Relaxed point defects in CeMn2Ge4O12 (P4/nbm)

Each is one defect in a periodic cell, named by the atoms that it adds and removes. Nearby atoms may have rearranged, and its site needn't be the most stable one. Unless it was free, the lattice is the bulk crystal's, which may come from another functional.

One interstitial Li atom (Ce4Ge16LiMn8O48, net moment 0.1 μB), relaxed in r2SCAN+U with the lattice free:
77
Lattice="0 0 9.8224 0 9.8956 0 -9.8956 0 0" pbc="T T T"
Ce -7.42 2.471 0.021
Li -2.472 2.471 0.021
Ce -2.472 7.418 0.021
Mn -5.07 5.069 0.108
Mn -9.769 9.768 0.108
O -6.585 0.593 1.226
O -9.298 1.627 1.211
O -5.541 3.314 1.211
O -8.254 4.349 1.226
O -3.315 5.54 1.211
O -0.594 6.584 1.226
O -4.35 8.253 1.226
O -1.629 9.297 1.211
O -3.535 1.408 1.588
O -1.409 3.533 1.588
O -6.253 6.252 1.665
O -8.587 8.585 1.665
Ge -2.456 0.247 2.476
Ge -4.696 2.486 2.476
Ge -0.248 2.455 2.476
Ge -2.488 4.695 2.476
Ge -7.438 5.188 2.504
Ge -9.65 7.4 2.504
Ge -5.189 7.437 2.504
Ge -7.401 9.649 2.504
O -1.269 1.268 3.348
O -3.674 3.673 3.348
O -8.601 6.238 3.363
O -6.239 8.599 3.363
O -8.256 0.632 3.727
O -5.547 1.618 3.703
O -9.292 3.323 3.703
O -6.584 4.309 3.727
O -1.619 5.546 3.703
O -4.31 6.582 3.727
O -0.633 8.255 3.727
O -3.325 9.291 3.703
Mn -4.928 0.015 4.948
Mn -0.016 0.015 4.917
Ce -7.42 2.471 4.932
Mn -4.928 4.927 4.917
Mn -0.016 4.927 4.948
Ce -2.472 7.418 4.932
O -6.584 0.632 6.137
O -8.256 4.309 6.137
O -0.633 6.582 6.137
O -4.31 8.255 6.137
O -9.292 1.618 6.162
O -5.547 3.323 6.162
O -3.325 5.546 6.162
O -1.619 9.291 6.162
O -3.674 1.268 6.517
O -1.269 3.673 6.517
O -6.239 6.238 6.502
O -8.601 8.599 6.502
Ge -2.488 0.247 7.389
Ge -4.696 2.455 7.389
Ge -0.248 2.486 7.389
Ge -2.456 4.695 7.389
Ge -7.401 5.188 7.361
Ge -9.65 7.437 7.361
Ge -5.189 7.4 7.361
Ge -7.438 9.649 7.361
O -8.587 6.252 8.199
O -6.253 8.585 8.199
O -1.409 1.408 8.277
O -3.535 3.533 8.277
O -8.254 0.593 8.638
O -6.585 4.349 8.638
O -4.35 6.584 8.638
O -0.594 8.253 8.638
O -5.541 1.627 8.654
O -9.298 3.314 8.654
O -1.629 5.54 8.654
O -3.315 9.297 8.654
Mn -9.769 5.069 9.757
Mn -5.07 9.768 9.757
